Relaxed structures: Fm-3m Ag(110) on P4mm PbTiO3(100)

4 cells of Ag(110) on 3 of PbTiO3(100), with [001] along [001]; the film is strained by +1.2% and +1.2% in the plane and −0.8% along its normal. The learned potential PET-MAD placed the film on the substrate, for up to three pairs of terminations. DFT then relaxed up to 6 Å on each side of the interface, with the rest of the substrate held and the rest of the film rigid, and the same atoms of each slab alone.

The interface (Ag32O45Pb15Ti15), relaxed in r2SCAN+rVV10:
107
Lattice="0 4.1329 0 -11.686 0 0 0 0 43.2" pbc="T T F"
O -9.741 2.581 6.912
O -5.845 2.581 6.912
O -1.95 2.581 6.912
Pb -11.676 3.959 6.924
Pb -7.781 3.959 6.924
Pb -3.886 3.959 6.924
O -9.745 0.439 8.773
O -5.849 0.439 8.773
O -1.954 0.439 8.773
Ti -9.734 2.214 8.76
Ti -5.839 2.214 8.76
Ti -1.944 2.214 8.76
O -7.793 2.579 8.792
O -3.898 2.579 8.792
O -0.002 2.579 8.792
O -9.742 2.558 10.764
O -5.847 2.558 10.764
O -1.951 2.558 10.764
Pb -11.678 4.118 10.788
Pb -7.783 4.118 10.788
Pb -3.887 4.118 10.788
O -9.738 0.443 12.698
O -5.843 0.443 12.698
O -1.948 0.443 12.698
Ti -9.738 2.231 12.698
Ti -5.843 2.231 12.698
Ti -1.948 2.231 12.698
O -7.791 2.542 12.698
O -3.895 2.542 12.698
O 0 2.542 12.698
Pb -7.791 0.016 14.646
Pb -3.895 0.016 14.646
Pb 0 0.016 14.646
O -9.738 2.542 14.646
O -5.843 2.542 14.646
O -1.948 2.542 14.646
O -9.738 0.443 16.593
O -5.843 0.443 16.593
O -1.948 0.443 16.593
Ti -9.738 2.231 16.593
Ti -5.843 2.231 16.593
Ti -1.948 2.231 16.593
O -7.791 2.542 16.593
O -3.895 2.542 16.593
O 0 2.542 16.593
Pb -7.791 0.016 18.541
Pb -3.895 0.016 18.541
Pb 0 0.016 18.541
O -9.738 2.542 18.541
O -5.843 2.542 18.541
O -1.948 2.542 18.541
O -9.748 0.463 20.489
O -5.835 0.464 20.488
O -1.946 0.462 20.495
Ti -9.73 2.238 20.465
Ti -5.847 2.238 20.466
Ti -1.948 2.239 20.462
O -7.791 2.545 20.496
O -3.889 2.557 20.489
O -0.004 2.559 20.488
O -9.772 2.549 22.439
O -5.814 2.55 22.438
O -1.945 2.551 22.446
Pb -7.787 0.077 22.542
Pb -3.888 0.056 22.479
Pb 0.001 0.055 22.466
O -9.724 0.47 24.322
O -5.854 0.469 24.319
O -1.948 0.472 24.344
Ti -1.94 2.248 24.299
Ti -9.737 2.258 24.287
Ti -5.832 2.259 24.286
O -7.791 2.528 24.342
O -3.889 2.551 24.424
O -0.006 2.552 24.435
Ag -3.386 4.122 26.44
Ag -0.422 4.119 26.434
Ag -9.193 0.043 26.555
Ag -6.298 0.045 26.562
Ag -10.668 2.097 27.793
Ag -7.746 2.124 27.817
Ag -4.824 2.1 27.796
Ag -1.904 2.064 27.753
Ag -3.361 0.03 29.237
Ag -0.447 0.03 29.235
Ag -9.209 0.042 29.284
Ag -6.285 0.043 29.287
Ag -10.683 2.102 30.679
Ag -7.748 2.105 30.694
Ag -4.811 2.102 30.681
Ag -1.903 2.101 30.664
Ag -9.208 0.033 32.112
Ag -6.286 0.033 32.112
Ag -3.365 0.033 32.112
Ag -0.443 0.033 32.112
Ag -10.664 2.099 33.517
Ag -7.743 2.099 33.517
Ag -4.821 2.099 33.517
Ag -1.9 2.099 33.517
Ag -9.206 0.033 35.014
Ag -6.284 0.033 35.014
Ag -3.363 0.033 35.014
Ag -0.441 0.033 35.014
Ag -10.669 2.099 36.304
Ag -7.748 2.099 36.304
Ag -4.826 2.099 36.304
Ag -1.905 2.099 36.304

The strained slab of Fm-3m Ag(110) alone (Ag32), relaxed in r2SCAN+rVV10:
32
Lattice="0 4.1329 0 -11.686 0 0 0 0 23.04" pbc="T T F"
Ag -9.211 0.052 6.609
Ag -6.291 0.051 6.608
Ag -3.372 0.051 6.609
Ag -0.45 0.052 6.61
Ag -10.67 2.118 7.896
Ag -7.749 2.118 7.898
Ag -4.828 2.118 7.9
Ag -1.907 2.118 7.899
Ag -9.204 0.053 9.401
Ag -6.282 0.053 9.401
Ag -3.358 0.053 9.403
Ag -0.437 0.052 9.402
Ag -10.664 2.119 10.798
Ag -7.743 2.119 10.798
Ag -4.822 2.12 10.799
Ag -1.901 2.12 10.799
Ag -9.21 0.052 12.24
Ag -6.288 0.052 12.24
Ag -3.366 0.052 12.24
Ag -0.445 0.052 12.24
Ag -10.666 2.119 13.644
Ag -7.744 2.119 13.644
Ag -4.823 2.119 13.644
Ag -1.901 2.119 13.644
Ag -9.207 0.052 15.141
Ag -6.286 0.052 15.141
Ag -3.365 0.052 15.141
Ag -0.443 0.052 15.141
Ag -10.671 2.118 16.432
Ag -7.75 2.118 16.432
Ag -4.828 2.118 16.432
Ag -1.907 2.118 16.432

The interface (Ag32O45Pb15Ti15), relaxed in r2SCAN+rVV10:
107
Lattice="0 4.1329 0 -11.686 0 0 0 0 43.2" pbc="T T F"
O -11.683 2.51 6.805
O -7.788 2.51 6.805
O -3.892 2.51 6.805
O -9.738 0.468 6.915
O -5.842 0.468 6.915
O -1.947 0.468 6.915
Ti -9.741 2.236 6.994
Ti -5.845 2.236 6.994
Ti -1.95 2.236 6.994
Pb -7.791 0.076 8.658
Pb -3.896 0.076 8.658
Pb 0 0.076 8.658
O -9.738 2.512 8.803
O -5.843 2.512 8.803
O -1.948 2.512 8.803
O -9.74 0.462 10.769
O -5.844 0.462 10.769
O -1.949 0.462 10.769
Ti -9.745 2.227 10.789
Ti -5.849 2.227 10.789
Ti -1.954 2.227 10.789
O -7.79 2.549 10.766
O -3.894 2.549 10.766
O 0.001 2.549 10.766
Pb -7.791 0.016 12.702
Pb -3.895 0.016 12.702
Pb 0 0.016 12.702
O -9.738 2.542 12.702
O -5.843 2.542 12.702
O -1.948 2.542 12.702
O -9.738 0.443 14.65
O -5.843 0.443 14.65
O -1.948 0.443 14.65
Ti -9.738 2.231 14.65
Ti -5.843 2.231 14.65
Ti -1.948 2.231 14.65
O -7.791 2.542 14.65
O -3.895 2.542 14.65
O 0 2.542 14.65
Pb -7.791 0.016 16.597
Pb -3.895 0.016 16.597
Pb 0 0.016 16.597
O -9.738 2.542 16.597
O -5.843 2.542 16.597
O -1.948 2.542 16.597
O -9.738 0.443 18.545
O -5.843 0.443 18.545
O -1.948 0.443 18.545
Ti -9.738 2.231 18.545
Ti -5.843 2.231 18.545
Ti -1.948 2.231 18.545
O -7.791 2.542 18.545
O -3.895 2.542 18.545
O 0 2.542 18.545
Pb -11.674 0 20.466
Pb -3.906 0 20.465
O -9.73 2.55 20.487
O -5.853 2.55 20.486
O -1.947 2.554 20.475
Pb -7.792 4.127 20.479
O -1.948 0.439 22.44
Ti -1.948 2.218 22.429
O -3.894 2.549 22.421
O -0.002 2.549 22.423
O -9.74 0.436 22.465
O -5.842 0.437 22.463
Ti -9.743 2.214 22.47
Ti -5.838 2.215 22.466
O -7.791 2.556 22.469
O -1.95 2.596 24.323
Pb -3.876 4.046 24.329
Pb -0.021 4.043 24.329
O -9.775 2.575 24.362
O -5.806 2.579 24.358
Pb -7.79 3.99 24.378
Ag -10.681 1.962 26.548
Ag -4.981 1.963 26.542
Ag -1.984 1.97 26.531
Ag -7.834 1.935 26.681
Ag -3.46 4.046 27.838
Ag -0.517 4.044 27.842
Ag -9.294 4.016 27.937
Ag -6.371 4.017 27.932
Ag -10.772 1.96 29.343
Ag -4.896 1.96 29.338
Ag -1.991 1.968 29.311
Ag -7.833 1.955 29.42
Ag -9.312 4.024 30.794
Ag -6.357 4.025 30.792
Ag -3.443 4.028 30.76
Ag -0.542 4.028 30.762
Ag -10.757 1.961 32.209
Ag -7.835 1.961 32.209
Ag -4.913 1.961 32.209
Ag -1.992 1.961 32.209
Ag -9.291 4.028 33.614
Ag -6.37 4.028 33.614
Ag -3.448 4.028 33.614
Ag -0.527 4.028 33.614
Ag -10.755 1.961 35.111
Ag -7.833 1.961 35.111
Ag -4.911 1.961 35.111
Ag -1.99 1.961 35.111
Ag -9.297 4.027 36.401
Ag -6.375 4.027 36.401
Ag -3.454 4.027 36.401
Ag -0.532 4.027 36.401
